Relaxed point defects in Ba5Nb2O10 (Cmc21)

Each is one defect in a periodic cell, named by the atoms that it adds and removes. Nearby atoms may have rearranged, and its site needn't be the most stable one. Unless it was free, the lattice is the bulk crystal's, which may come from another functional.

Nb in place of one O atom (Ba30Nb13O59, charge +4, atomic moments summing to 0.9 μB), loosely relaxed in r2SCAN:
102
Lattice="-9.0668 -5.3011 0 9.0668 -5.3011 0 0 0 18.1957" pbc="T T T"
Ba 3.047 -5.301 0.037
O 6.075 -5.287 0.048
O -1.538 -8.134 0.112
Ba 0.016 -0.037 0.089
O -6.119 -5.339 0.218
O 0.096 -5.347 0.177
O -4.519 -2.988 0.412
O -1.46 -2.899 0.409
O 1.621 -8.099 0.529
O 1.448 -2.921 0.606
Ba -5.731 -7.046 2
Ba -0.262 -6.916 2.078
Ba 5.997 -6.896 2.125
O -2.93 -6.214 2.348
O 3.658 -5.768 2.457
O -0.667 -0.502 2.509
Ba 6.101 -3.605 2.736
Ba 3.047 -8.567 2.807
Ba -0.164 -3.2 2.856
O -6.004 -5.465 4.331
O -0.162 -5.438 4.473
O 1.681 -2.753 4.469
O -1.455 -8.035 4.639
O 1.365 -7.944 4.582
O 4.496 -2.677 4.575
O 6.067 -5.454 4.734
Ba -3.033 -5.376 4.804
Ba 3.025 -5.235 4.825
O -4.429 -2.707 4.811
Ba 8.975 -5.252 4.908
O -1.577 -2.677 5.064
Nb -6.058 -7.056 5.397
Nb -0.052 -7.039 5.503
Nb 5.964 -7.034 5.742
Ba -3.061 -8.781 6.81
O -7.326 -6.253 6.806
O -4.657 -6.275 6.875
O 1.251 -6.25 6.885
Ba -6.08 -3.63 6.86
O 3.053 -3.298 6.943
Ba 0.061 -3.547 6.992
O -0.024 -8.668 7.051
O -1.404 -6.445 7.055
O 4.82 -6.109 7.183
O -1.65 -0.965 7.341
O -3.293 -3.238 7.474
Nb -5.862 -7.057 8.346
Nb -0.009 -7.182 8.467
Ba 2.774 -5.354 8.689
Nb -2.88 -1.768 8.683
Ba -8.75 -5.302 8.865
O 1.677 -7.821 9.142
Ba -2.935 -5.365 9.195
O 1.636 -2.462 9.238
O -0.042 -5.459 9.339
O -5.944 -5.343 9.267
O -4.477 -7.88 9.359
O -1.713 -2.89 9.643
O -1.016 -8.111 9.886
O 4.71 -6.882 9.92
O 7.02 -5.442 10.222
Ba 3.191 -8.644 11.126
Ba 4.616 -4.472 11.16
Ba 0.427 -3.46 11.169
Nb -1.501 -9.366 11.479
O 2.309 -5.153 11.515
O -3.803 -4.81 11.601
Ba 0.37 -6.764 11.89
Ba -5.703 -6.659 11.856
Ba -2.724 -2.279 12.096
O -1.638 -8.035 13.035
O 6.461 -5.08 13.071
O -0.377 -4.87 13.464
O 4.54 -2.951 13.479
O -6.14 -5.032 13.689
O 1.406 -2.584 13.674
O 4.381 -7.716 13.755
O 1.553 -7.77 13.936
Ba -2.997 -5.312 14.077
Ba -8.879 -5.355 14.249
Ba 2.92 -5.285 14.195
O -1.381 -2.266 14.181
Nb 6.094 -3.614 14.373
Nb 3.046 -8.718 14.7
Nb 0.012 -3.458 14.696
O -2.961 -7.361 15.738
O 4.932 -4.56 15.709
O -1.562 -9.536 15.809
O 1.353 -4.319 16.031
Ba -6.047 -7.005 16.086
O -4.693 -4.301 16.052
O -1.316 -4.283 16.125
O 1.684 -9.546 16.157
Ba 0.072 -7.097 16.226
O 3.057 -7.258 16.304
Ba -3.048 -1.909 16.253
O 0.228 -1.969 16.353
Nb 6.13 -3.632 17.318
Nb -6.07 -3.567 17.642
Nb 0.039 -3.552 17.647
Ba -3.003 -5.346 18.089
O 4.595 -2.805 18.093

Nb in place of one Ba atom (Ba29Nb13O60, charge +3), loosely relaxed in r2SCAN:
102
Lattice="-9.0668 -5.3011 0 9.0668 -5.3011 0 0 0 18.1957" pbc="T T T"
Ba -0.097 -10.496 0.076
O -6.267 -5.252 0.174
Ba 3.006 -5.315 0.154
O 6.177 -5.202 0.236
O 0.02 -5.538 0.319
O 1.436 -3.17 0.444
O -4.351 -7.909 0.495
O -1.528 -3.177 0.504
O -4.723 -2.864 0.478
O -1.441 -8.152 0.647
O 1.396 -7.991 0.618
Nb -0.429 -6.813 1.605
Ba 2.684 -1.592 2.089
Ba 6.095 -6.99 2.156
O -1.932 -5.943 2.291
O 0.083 -1.011 2.387
O 3.862 -5.632 2.524
Ba 5.862 -3.624 2.826
Ba 2.82 -8.285 2.918
Ba -0.026 -3.619 2.865
O 0.594 -6.559 3.32
O -5.845 -5.584 4.315
O -1.381 -8.205 4.508
O 6.28 -5.621 4.542
O -4.34 -2.807 4.642
O 1.739 -2.831 4.624
O -1.548 -2.988 4.8
O 4.579 -2.748 4.807
Ba -0.012 -0.199 4.856
O 1.472 -8.614 4.98
Ba -3.073 -5.337 4.971
Ba 3.232 -5.204 5.001
Nb 0.106 -7.362 5.287
Nb -5.995 -7.044 5.52
Nb -2.955 -1.886 5.606
O -1.169 -6.233 6.533
O 1.375 -6.31 6.607
O -7.319 -6.299 6.867
O 4.779 -6.322 6.924
Ba -2.928 -8.818 6.957
O -0.144 -8.598 7.016
O -4.641 -6.258 6.977
Ba 0.091 -3.427 7.042
O -1.563 -1.13 7.022
Ba -5.953 -3.503 7.07
O -3.043 -3.354 7.235
O 3.097 -3.303 7.169
Nb 0.015 -6.947 8.234
Nb -5.956 -7.036 8.475
Nb 6.102 -7.031 8.53
Ba 0.086 -10.547 9.009
Ba 3.09 -5.274 9.078
O 0.009 -5.182 9.055
Ba -3.026 -5.254 9.16
O -6.036 -5.233 9.22
O 6.085 -5.207 9.172
O 1.474 -7.647 9.251
O -1.457 -7.548 9.313
O 1.569 -2.31 9.458
O -4.572 -7.689 9.607
O 4.583 -7.583 9.568
O -1.585 -2.386 9.663
Ba -2.773 -8.974 11.104
Ba 0.19 -3.683 11.114
Ba -6.018 -3.685 11.177
O -0.156 -9.748 11.529
O -3.539 -4.595 11.62
O 2.677 -4.593 11.585
Ba 0.119 -7.187 11.763
Ba 3.11 -1.942 11.946
Ba -3.046 -1.994 11.97
O -0.183 -5.07 13.511
O -1.742 -7.763 13.596
O 5.921 -5.031 13.611
O -6.19 -5.07 13.681
O 1.533 -7.763 13.823
O 1.271 -2.494 13.81
O 4.343 -7.782 13.898
O -4.569 -7.803 14.024
Ba -3.169 -5.252 14.038
Ba 3.013 -5.259 14.038
Ba 9.027 -5.28 13.97
O -1.563 -2.51 13.997
Nb -2.993 -8.731 14.613
Nb -0.09 -3.566 14.615
Nb 2.913 -8.774 14.709
O -1.719 -9.496 16.028
Ba -0.047 -7.026 15.97
O 1.209 -4.325 16.038
O 1.521 -9.476 16.127
Ba 5.908 -7.043 16.106
O -1.388 -4.357 16.139
O -4.837 -4.238 16.145
Ba 2.883 -1.685 16.089
O -2.921 -7.221 16.286
O 2.894 -7.215 16.341
O 4.633 -4.23 16.257
O -0.075 -1.928 16.43
Nb -0.077 -3.494 17.538
Nb 5.91 -3.519 17.541
Nb 2.828 -8.747 17.672
Ba -3.241 -5.219 18.078

Nb in place of one Ba atom (Ba29Nb13O60, charge +2, atomic moments summing to 0.8 μB), loosely relaxed in r2SCAN:
102
Lattice="-9.0668 -5.3011 0 9.0668 -5.3011 0 0 0 18.1957" pbc="T T T"
Ba -0.083 -10.499 0.083
Ba 2.981 -5.323 0.112
O -6.216 -5.272 0.157
O 6.211 -5.201 0.242
O 0.112 -5.5 0.375
O 1.465 -3.12 0.416
O -1.481 -8.073 0.514
O -4.375 -7.965 0.472
O 1.445 -7.976 0.495
O -1.523 -3.152 0.502
O -4.682 -2.882 0.462
Nb -0.505 -6.827 1.641
Ba 6.06 -6.992 2.147
Ba 2.705 -1.589 2.09
O -2.073 -6.02 2.38
O 0.117 -0.986 2.398
O 3.812 -5.637 2.501
Ba -0.034 -3.613 2.846
Ba 5.904 -3.594 2.827
Ba 2.739 -8.234 2.885
O 0.523 -6.359 3.485
O -5.887 -5.561 4.346
O 6.254 -5.61 4.531
O -1.395 -8.202 4.593
O -4.382 -2.774 4.625
O 1.708 -2.819 4.645
O -1.59 -2.985 4.78
O 4.547 -2.733 4.775
Ba -0.027 -0.142 4.859
O 1.434 -8.552 4.976
Ba -3.079 -5.338 4.95
Ba 3.199 -5.189 4.99
Nb 0.091 -7.26 5.265
Nb -6.019 -7.038 5.53
Nb -2.984 -1.877 5.592
O -1.179 -6.205 6.569
O 1.38 -6.325 6.66
Ba -2.933 -8.812 6.947
O -7.331 -6.284 6.886
O 4.765 -6.302 6.929
Ba 3.077 -8.797 7.05
O -4.647 -6.274 6.977
Ba 0.067 -3.427 7.048
O -1.576 -1.126 7.004
O -0.152 -8.598 7.09
O -3.078 -3.337 7.223
O 3.075 -3.297 7.179
Nb 0.021 -6.973 8.257
Nb -5.959 -7.033 8.486
Nb 6.1 -7.016 8.521
Ba 0.079 -10.554 9.027
Ba 3.069 -5.278 9.078
Ba -3.009 -5.25 9.143
O 0.029 -5.177 9.066
O -6.021 -5.226 9.222
O 6.122 -5.194 9.167
O 1.477 -7.647 9.307
O -1.461 -7.516 9.37
O 1.57 -2.299 9.482
O -4.573 -7.691 9.61
O 4.592 -7.549 9.589
O -1.576 -2.405 9.625
Ba 0.19 -3.705 11.12
Ba 6.28 -3.676 11.118
Ba -5.976 -3.678 11.178
O -0.195 -9.772 11.545
O -3.491 -4.581 11.609
O 2.667 -4.596 11.585
Ba 0.124 -7.204 11.784
Ba 3.096 -1.957 11.947
Ba -2.987 -1.994 11.966
O -0.145 -5.08 13.518
O -1.756 -7.76 13.587
O -6.163 -5.087 13.645
O 5.956 -5.06 13.611
O 1.529 -7.801 13.832
O 4.339 -7.787 13.818
O 1.248 -2.478 13.79
Ba -0.024 -10.581 13.989
O -4.585 -7.865 13.994
Ba -3.133 -5.261 14.039
Ba 3.02 -5.283 14.028
O -1.587 -2.579 14.029
Nb -2.99 -8.747 14.605
Nb -0.066 -3.579 14.633
Nb 2.948 -8.791 14.682
O -1.695 -9.492 16.012
Ba -0.015 -7.049 16.041
O 1.265 -4.313 16.022
O 1.566 -9.513 16.108
Ba 5.919 -7.052 16.116
O -4.784 -4.26 16.097
Ba 2.892 -1.709 16.097
O -2.978 -7.242 16.246
O -1.334 -4.445 16.168
O 4.661 -4.289 16.232
O 2.97 -7.238 16.284
O -0.085 -1.971 16.418
Nb 5.917 -3.534 17.527
Nb 2.873 -8.768 17.642
Nb -0.065 -3.537 17.563
Ba -3.205 -5.257 18.101
